Relaxed structures from a DFT study of TiI4 adsorbed on N/Ti-terminated TiN(100)

They can include metastable forms and reference structures, such as a clean host or a free molecule. Learned potentials proposed many of the starting structures, and made any amorphous part.

A slab (I4N48Ti49, net moment 1.2 μB), relaxed in rev-vdW-DF2 with the first 48 atoms held:
101
Lattice="10.7848 0 0 -4.148 9.9552 0 0 0 25" pbc="T T F"
N 0.01 0 6
Ti 2.084 0.415 6
N 4.158 0.83 6
Ti 6.232 1.244 6
N 8.306 1.659 6
Ti -0.405 2.074 6
N 1.669 2.489 6
Ti 3.743 2.904 6
N 5.817 3.318 6
Ti 7.891 3.733 6
N -0.82 4.148 6
Ti 1.254 4.563 6
N 3.328 4.978 6
Ti 5.402 5.392 6
N 7.476 5.807 6
Ti -1.234 6.222 6
N 0.84 6.637 6
Ti 2.914 7.052 6
N 4.988 7.466 6
Ti 7.062 7.881 6
N -1.649 8.296 6
Ti 0.425 8.711 6
N 2.499 9.126 6
Ti 4.573 9.54 6
Ti 0.01 0 8.115
N 2.084 0.415 8.115
Ti 4.158 0.83 8.115
N 6.232 1.244 8.115
Ti 8.306 1.659 8.115
N -0.405 2.074 8.115
Ti 1.669 2.489 8.115
N 3.743 2.904 8.115
Ti 5.817 3.318 8.115
N 7.891 3.733 8.115
Ti -0.82 4.148 8.115
N 1.254 4.563 8.115
Ti 3.328 4.978 8.115
N 5.402 5.392 8.115
Ti 7.476 5.807 8.115
N -1.234 6.222 8.115
Ti 0.84 6.637 8.115
N 2.914 7.052 8.115
Ti 4.988 7.466 8.115
N 7.062 7.881 8.115
Ti -1.649 8.296 8.115
N 0.425 8.711 8.115
Ti 2.499 9.126 8.115
N 4.573 9.54 8.115
Ti 2.069 0.41 10.228
N 4.16 0.828 10.248
Ti 6.251 1.235 10.236
Ti -0.415 2.053 10.236
N 1.667 2.487 10.247
Ti 3.749 2.9 10.221
N 5.818 3.314 10.244
Ti 7.891 3.716 10.217
N -0.819 4.145 10.245
Ti 1.256 4.562 10.223
N 3.328 4.978 10.243
Ti 5.4 5.39 10.221
N 7.476 5.809 10.239
Ti -1.233 6.227 10.221
N 0.84 6.636 10.243
Ti 2.911 7.064 10.224
N 4.986 7.471 10.247
Ti 7.055 7.903 10.221
N -1.648 8.298 10.242
Ti 0.435 8.713 10.227
N 0.005 0.001 10.254
N 8.307 1.658 10.257
N 2.503 9.127 10.255
Ti 4.571 9.558 10.253
Ti 4.16 0.828 12.242
Ti 1.67 2.488 12.243
Ti 5.816 3.317 12.243
Ti -0.818 4.149 12.242
Ti 3.33 4.975 12.236
Ti 7.475 5.81 12.226
Ti 0.839 6.634 12.24
Ti 4.987 7.466 12.245
Ti -1.65 8.293 12.237
Ti 8.303 1.676 12.316
N 7.887 3.76 12.31
N 2.916 7.033 12.342
N 7.065 7.865 12.338
Ti 2.5 9.123 12.32
Ti -4.138 9.952 12.321
N 2.097 0.416 12.359
N 6.223 1.249 12.365
N -0.397 2.084 12.366
N 3.743 2.902 12.381
N 1.256 4.562 12.382
N 5.403 5.393 12.38
N -1.237 6.221 12.38
N 0.413 8.706 12.359
N 4.573 9.534 12.38
I 8.124 2.6 15.283
I 2.373 8.687 15.317
I -3.862 9.578 15.316
Ti 8.602 0.164 16.223
I 8.613 0.119 18.799

A slab (I4N48Ti49, net moment 1.2 μB), relaxed in rev-vdW-DF2 with the first 48 atoms held:
101
Lattice="10.7848 0 0 -4.148 9.9552 0 0 0 25" pbc="T T F"
N 0.01 0 6
Ti 2.084 0.415 6
N 4.158 0.83 6
Ti 6.232 1.244 6
N 8.306 1.659 6
Ti -0.405 2.074 6
N 1.669 2.489 6
Ti 3.743 2.904 6
N 5.817 3.318 6
Ti 7.891 3.733 6
N -0.82 4.148 6
Ti 1.254 4.563 6
N 3.328 4.978 6
Ti 5.402 5.392 6
N 7.476 5.807 6
Ti -1.234 6.222 6
N 0.84 6.637 6
Ti 2.914 7.052 6
N 4.988 7.466 6
Ti 7.062 7.881 6
N -1.649 8.296 6
Ti 0.425 8.711 6
N 2.499 9.126 6
Ti 4.573 9.54 6
Ti 0.01 0 8.115
N 2.084 0.415 8.115
Ti 4.158 0.83 8.115
N 6.232 1.244 8.115
Ti 8.306 1.659 8.115
N -0.405 2.074 8.115
Ti 1.669 2.489 8.115
N 3.743 2.904 8.115
Ti 5.817 3.318 8.115
N 7.891 3.733 8.115
Ti -0.82 4.148 8.115
N 1.254 4.563 8.115
Ti 3.328 4.978 8.115
N 5.402 5.392 8.115
Ti 7.476 5.807 8.115
N -1.234 6.222 8.115
Ti 0.84 6.637 8.115
N 2.914 7.052 8.115
Ti 4.988 7.466 8.115
N 7.062 7.881 8.115
Ti -1.649 8.296 8.115
N 0.425 8.711 8.115
Ti 2.499 9.126 8.115
N 4.573 9.54 8.115
N 0.008 0 10.239
Ti 2.1 0.422 10.216
N 8.301 1.659 10.247
Ti -0.404 2.078 10.221
N 1.673 2.49 10.244
Ti 3.759 2.89 10.236
Ti 7.879 3.731 10.225
N -0.82 4.148 10.243
Ti 1.259 4.559 10.221
N 3.33 4.977 10.248
Ti 5.405 5.382 10.227
N 7.477 5.807 10.243
Ti -1.233 6.22 10.223
N 0.841 6.639 10.247
Ti 2.913 7.068 10.228
N 4.986 7.465 10.242
Ti 7.057 7.878 10.221
N -1.646 8.296 10.245
Ti 0.441 8.728 10.236
Ti 4.55 9.538 10.22
N 4.16 0.829 10.257
Ti 6.215 1.239 10.253
N 5.817 3.314 10.255
N 2.496 9.13 10.254
Ti 0.006 0 12.226
Ti 8.306 1.66 12.245
Ti 1.67 2.49 12.244
Ti -0.816 4.148 12.237
Ti 3.33 4.976 12.242
Ti 7.479 5.809 12.24
Ti 0.841 6.637 12.243
Ti 4.99 7.468 12.236
Ti -1.65 8.295 12.242
N 2.057 0.408 12.311
Ti 4.141 0.826 12.315
Ti 5.82 3.319 12.32
N 7.91 3.738 12.342
Ti 2.501 9.127 12.321
N 4.589 9.544 12.337
N 6.237 1.246 12.379
N -0.406 2.073 12.381
N 3.735 2.91 12.365
N 1.256 4.564 12.381
N 5.402 5.405 12.359
N -1.233 6.221 12.382
N 2.917 7.039 12.359
N 7.061 7.884 12.38
N 0.418 8.7 12.366
I 3.231 0.645 15.281
I 6.187 3.606 15.319
I 2.963 9.023 15.318
Ti 5.661 1.136 16.227
I 5.697 1.142 18.803

A slab (I4N48Ti49, net moment 1.2 μB), relaxed in rev-vdW-DF2 with the first 48 atoms held:
101
Lattice="10.7848 0 0 -4.148 9.9552 0 0 0 25" pbc="T T F"
N 0.01 0 6
Ti 2.084 0.415 6
N 4.158 0.83 6
Ti 6.232 1.244 6
N 8.306 1.659 6
Ti -0.405 2.074 6
N 1.669 2.489 6
Ti 3.743 2.904 6
N 5.817 3.318 6
Ti 7.891 3.733 6
N -0.82 4.148 6
Ti 1.254 4.563 6
N 3.328 4.978 6
Ti 5.402 5.392 6
N 7.476 5.807 6
Ti -1.234 6.222 6
N 0.84 6.637 6
Ti 2.914 7.052 6
N 4.988 7.466 6
Ti 7.062 7.881 6
N -1.649 8.296 6
Ti 0.425 8.711 6
N 2.499 9.126 6
Ti 4.573 9.54 6
Ti 0.01 0 8.115
N 2.084 0.415 8.115
Ti 4.158 0.83 8.115
N 6.232 1.244 8.115
Ti 8.306 1.659 8.115
N -0.405 2.074 8.115
Ti 1.669 2.489 8.115
N 3.743 2.904 8.115
Ti 5.817 3.318 8.115
N 7.891 3.733 8.115
Ti -0.82 4.148 8.115
N 1.254 4.563 8.115
Ti 3.328 4.978 8.115
N 5.402 5.392 8.115
Ti 7.476 5.807 8.115
N -1.234 6.222 8.115
Ti 0.84 6.637 8.115
N 2.914 7.052 8.115
Ti 4.988 7.466 8.115
N 7.062 7.881 8.115
Ti -1.649 8.296 8.115
N 0.425 8.711 8.115
Ti 2.499 9.126 8.115
N 4.573 9.54 8.115
Ti 6.222 1.243 10.227
N 8.305 1.657 10.242
Ti -0.399 2.052 10.22
N 1.671 2.484 10.247
Ti 3.746 2.891 10.224
N 5.817 3.319 10.243
Ti 7.89 3.728 10.221
N -0.819 4.146 10.239
Ti 1.257 4.565 10.221
N 3.328 4.977 10.243
Ti 5.4 5.393 10.223
N 7.476 5.81 10.245
Ti -1.234 6.24 10.216
N 0.839 6.641 10.244
Ti 2.908 7.055 10.221
N 4.99 7.468 10.247
Ti 7.072 7.903 10.236
Ti 0.406 8.72 10.236
N 2.497 9.127 10.248
Ti 4.588 9.546 10.228
Ti 2.085 0.397 10.253
N 4.154 0.828 10.255
N -1.65 8.297 10.257
N -4.133 9.954 10.254
Ti 8.306 1.662 12.237
Ti 1.67 2.489 12.245
Ti 5.818 3.321 12.24
Ti -0.818 4.144 12.226
Ti 3.327 4.981 12.236
Ti 7.475 5.806 12.242
Ti 0.84 6.638 12.243
Ti 4.987 7.468 12.243
Ti 2.496 9.127 12.242
Ti 0.01 0.003 12.321
Ti 4.157 0.833 12.32
N -0.408 2.091 12.338
N 3.741 2.922 12.342
N -1.23 6.195 12.31
Ti -1.646 8.279 12.316
N 2.084 0.421 12.38
N 6.243 1.249 12.359
N 7.893 3.734 12.38
N 1.254 4.562 12.38
N 5.401 5.393 12.382
N 2.914 7.054 12.381
N 7.053 7.871 12.366
N 0.434 8.706 12.365
N 4.56 9.539 12.359
I 10.523 0.383 15.315
I 4.28 1.272 15.315
I -1.465 7.354 15.284
Ti -1.945 9.791 16.218
I -1.953 9.835 18.795

A slab (I4N48Ti49, net moment 1.3 μB), relaxed in rev-vdW-DF2 with the first 48 atoms held:
101
Lattice="10.7848 0 0 -4.148 9.9552 0 0 0 25" pbc="T T F"
N 0.01 0 6
Ti 2.084 0.415 6
N 4.158 0.83 6
Ti 6.232 1.244 6
N 8.306 1.659 6
Ti -0.405 2.074 6
N 1.669 2.489 6
Ti 3.743 2.904 6
N 5.817 3.318 6
Ti 7.891 3.733 6
N -0.82 4.148 6
Ti 1.254 4.563 6
N 3.328 4.978 6
Ti 5.402 5.392 6
N 7.476 5.807 6
Ti -1.234 6.222 6
N 0.84 6.637 6
Ti 2.914 7.052 6
N 4.988 7.466 6
Ti 7.062 7.881 6
N -1.649 8.296 6
Ti 0.425 8.711 6
N 2.499 9.126 6
Ti 4.573 9.54 6
Ti 0.01 0 8.115
N 2.084 0.415 8.115
Ti 4.158 0.83 8.115
N 6.232 1.244 8.115
Ti 8.306 1.659 8.115
N -0.405 2.074 8.115
Ti 1.669 2.489 8.115
N 3.743 2.904 8.115
Ti 5.817 3.318 8.115
N 7.891 3.733 8.115
Ti -0.82 4.148 8.115
N 1.254 4.563 8.115
Ti 3.328 4.978 8.115
N 5.402 5.392 8.115
Ti 7.476 5.807 8.115
N -1.234 6.222 8.115
Ti 0.84 6.637 8.115
N 2.914 7.052 8.115
Ti 4.988 7.466 8.115
N 7.062 7.881 8.115
Ti -1.649 8.296 8.115
N 0.425 8.711 8.115
Ti 2.499 9.126 8.115
N 4.573 9.54 8.115
N 0.009 -0.001 10.243
Ti 2.083 0.404 10.221
N 4.159 0.826 10.246
Ti 6.232 1.264 10.23
N 8.302 1.659 10.247
Ti -0.414 2.069 10.221
N 1.67 2.49 10.243
Ti 3.761 2.915 10.22
N 5.815 3.323 10.25
Ti 7.868 3.731 10.229
N -0.824 4.147 10.246
Ti 1.258 4.584 10.22
Ti 5.394 5.389 10.236
N 7.478 5.809 10.249
Ti -1.216 6.229 10.23
N 0.844 6.637 10.25
Ti 2.913 7.043 10.236
Ti 7.054 7.881 10.226
N -1.648 8.293 10.247
Ti 0.431 8.688 10.229
N 2.5 9.128 10.249
Ti 4.576 9.533 10.226
N 3.329 4.979 10.252
N 4.986 7.465 10.252
Ti 0.011 0.001 12.24
Ti 4.159 0.831 12.24
Ti 8.302 1.664 12.242
Ti 1.667 2.486 12.23
Ti -0.819 4.15 12.24
Ti 7.475 5.806 12.246
Ti -1.643 8.294 12.242
Ti 2.498 9.124 12.246
N 3.723 2.893 12.334
Ti 5.804 3.328 12.325
N 1.253 4.54 12.334
Ti 3.323 4.969 12.264
N 5.405 5.402 12.344
Ti 0.853 6.628 12.325
N 2.921 7.058 12.344
Ti 4.987 7.465 12.318
N 2.085 0.414 12.38
N 6.231 1.238 12.372
N -0.406 2.074 12.38
N 7.898 3.737 12.372
N -1.24 6.218 12.372
N 7.077 7.885 12.353
N 0.426 8.718 12.372
N 4.57 9.556 12.353
I 5.405 3.488 15.267
I 1.155 6.322 15.267
I 5.185 7.762 15.324
Ti 3.735 5.588 15.852
I 3.391 5.072 18.368

A slab (I4N48Ti49, net moment 1.2 μB), relaxed in rev-vdW-DF2 with the first 48 atoms held:
101
Lattice="10.7848 0 0 -4.148 9.9552 0 0 0 25" pbc="T T F"
N 0.01 0 6
Ti 2.084 0.415 6
N 4.158 0.83 6
Ti 6.232 1.244 6
N 8.306 1.659 6
Ti -0.405 2.074 6
N 1.669 2.489 6
Ti 3.743 2.904 6
N 5.817 3.318 6
Ti 7.891 3.733 6
N -0.82 4.148 6
Ti 1.254 4.563 6
N 3.328 4.978 6
Ti 5.402 5.392 6
N 7.476 5.807 6
Ti -1.234 6.222 6
N 0.84 6.637 6
Ti 2.914 7.052 6
N 4.988 7.466 6
Ti 7.062 7.881 6
N -1.649 8.296 6
Ti 0.425 8.711 6
N 2.499 9.126 6
Ti 4.573 9.54 6
Ti 0.01 0 8.115
N 2.084 0.415 8.115
Ti 4.158 0.83 8.115
N 6.232 1.244 8.115
Ti 8.306 1.659 8.115
N -0.405 2.074 8.115
Ti 1.669 2.489 8.115
N 3.743 2.904 8.115
Ti 5.817 3.318 8.115
N 7.891 3.733 8.115
Ti -0.82 4.148 8.115
N 1.254 4.563 8.115
Ti 3.328 4.978 8.115
N 5.402 5.392 8.115
Ti 7.476 5.807 8.115
N -1.234 6.222 8.115
Ti 0.84 6.637 8.115
N 2.914 7.052 8.115
Ti 4.988 7.466 8.115
N 7.062 7.881 8.115
Ti -1.649 8.296 8.115
N 0.425 8.711 8.115
Ti 2.499 9.126 8.115
N 4.573 9.54 8.115
N 0.007 0 10.245
Ti 2.089 0.418 10.221
N 4.159 0.831 10.242
Ti 6.233 1.228 10.228
N 8.305 1.656 10.247
Ti -0.406 2.076 10.223
N 1.669 2.489 10.243
Ti 3.741 2.914 10.227
N 5.815 3.319 10.248
Ti 7.886 3.738 10.221
N -0.819 4.148 10.243
Ti 1.267 4.565 10.224
Ti 5.387 5.406 10.236
N 7.472 5.806 10.244
Ti -1.236 6.218 10.221
N 0.845 6.637 10.247
Ti 7.045 7.874 10.216
N -1.647 8.296 10.239
Ti 0.448 8.714 10.22
Ti 4.557 9.523 10.236
N 3.328 4.982 10.255
Ti 2.93 7.057 10.253
N 4.986 7.467 10.257
N 2.501 9.122 10.254
Ti 0.011 0.002 12.242
Ti 4.156 0.828 12.237
Ti 8.305 1.659 12.243
Ti 1.667 2.487 12.24
Ti 5.815 3.32 12.242
Ti -0.823 4.148 12.236
Ti 7.476 5.806 12.244
Ti 0.839 6.636 12.245
Ti -1.646 8.296 12.226
N 1.236 4.558 12.342
Ti 3.325 4.977 12.32
Ti 5.005 7.47 12.316
N 7.089 7.888 12.31
N 0.408 8.707 12.338
Ti 2.497 9.124 12.321
N 2.084 0.412 12.38
N 6.228 1.257 12.359
N -0.406 2.075 12.382
N 3.743 2.891 12.359
N 7.89 3.732 12.381
N 5.411 5.386 12.365
N -1.234 6.223 12.38
N 2.908 7.05 12.38
N 4.579 9.552 12.366
I 2.968 4.695 15.317
I 5.927 7.655 15.283
I 2.042 9.231 15.316
Ti 3.494 7.165 16.225
I 3.454 7.159 18.801

A slab (I4N48Ti49, net moment 0.3 μB), relaxed in rev-vdW-DF2 with the first 48 atoms held:
101
Lattice="10.7848 0 0 -4.148 9.9552 0 0 0 25" pbc="T T F"
N 0.01 0 6
Ti 2.084 0.415 6
N 4.158 0.83 6
Ti 6.232 1.244 6
N 8.306 1.659 6
Ti -0.405 2.074 6
N 1.669 2.489 6
Ti 3.743 2.904 6
N 5.817 3.318 6
Ti 7.891 3.733 6
N -0.82 4.148 6
Ti 1.254 4.563 6
N 3.328 4.978 6
Ti 5.402 5.392 6
N 7.476 5.807 6
Ti -1.234 6.222 6
N 0.84 6.637 6
Ti 2.914 7.052 6
N 4.988 7.466 6
Ti 7.062 7.881 6
N -1.649 8.296 6
Ti 0.425 8.711 6
N 2.499 9.126 6
Ti 4.573 9.54 6
Ti 0.01 0 8.115
N 2.084 0.415 8.115
Ti 4.158 0.83 8.115
N 6.232 1.244 8.115
Ti 8.306 1.659 8.115
N -0.405 2.074 8.115
Ti 1.669 2.489 8.115
N 3.743 2.904 8.115
Ti 5.817 3.318 8.115
N 7.891 3.733 8.115
Ti -0.82 4.148 8.115
N 1.254 4.563 8.115
Ti 3.328 4.978 8.115
N 5.402 5.392 8.115
Ti 7.476 5.807 8.115
N -1.234 6.222 8.115
Ti 0.84 6.637 8.115
N 2.914 7.052 8.115
Ti 4.988 7.466 8.115
N 7.062 7.881 8.115
Ti -1.649 8.296 8.115
N 0.425 8.711 8.115
Ti 2.499 9.126 8.115
N 4.573 9.54 8.115
N 0.008 0.001 10.242
Ti 2.09 0.409 10.21
N 4.159 0.828 10.238
Ti 6.236 1.222 10.218
N 8.307 1.658 10.242
Ti -0.405 2.073 10.218
N 1.668 2.49 10.242
Ti 3.741 2.928 10.218
N 5.817 3.32 10.238
Ti 7.884 3.737 10.211
N -0.818 4.147 10.242
Ti 1.272 4.59 10.227
Ti 5.366 5.416 10.226
N 7.475 5.807 10.238
Ti -1.211 6.229 10.218
Ti 7.039 7.876 10.218
N -1.647 8.296 10.238
Ti 0.46 8.686 10.226
Ti 4.556 9.515 10.228
N 3.325 4.991 10.266
N 0.853 6.638 10.266
N 4.974 7.465 10.266
N 2.503 9.113 10.266
Ti 2.913 7.051 10.432
Ti 0.017 0.018 12.236
Ti 4.142 0.834 12.227
Ti 8.32 1.672 12.236
Ti 1.655 2.476 12.236
Ti 5.833 3.314 12.227
Ti -0.826 4.13 12.236
Ti 7.486 5.794 12.227
Ti -1.659 8.309 12.227
N 6.226 1.282 12.312
N 3.749 2.865 12.312
N 1.236 4.536 12.334
N 5.423 5.379 12.329
N -1.272 6.213 12.312
N 7.099 7.89 12.312
N 0.404 8.725 12.329
N 4.59 9.567 12.335
N 2.084 0.415 12.376
N -0.405 2.074 12.382
N 7.891 3.734 12.376
Ti 3.341 4.902 12.365
Ti 0.765 6.62 12.366
Ti 5.063 7.484 12.365
Ti 2.486 9.202 12.365
N 2.914 7.052 12.543
Ti 2.913 7.051 14.514
I 3.439 4.419 15.209
I 0.281 6.528 15.21
I 5.546 7.575 15.21
I 2.387 9.683 15.21
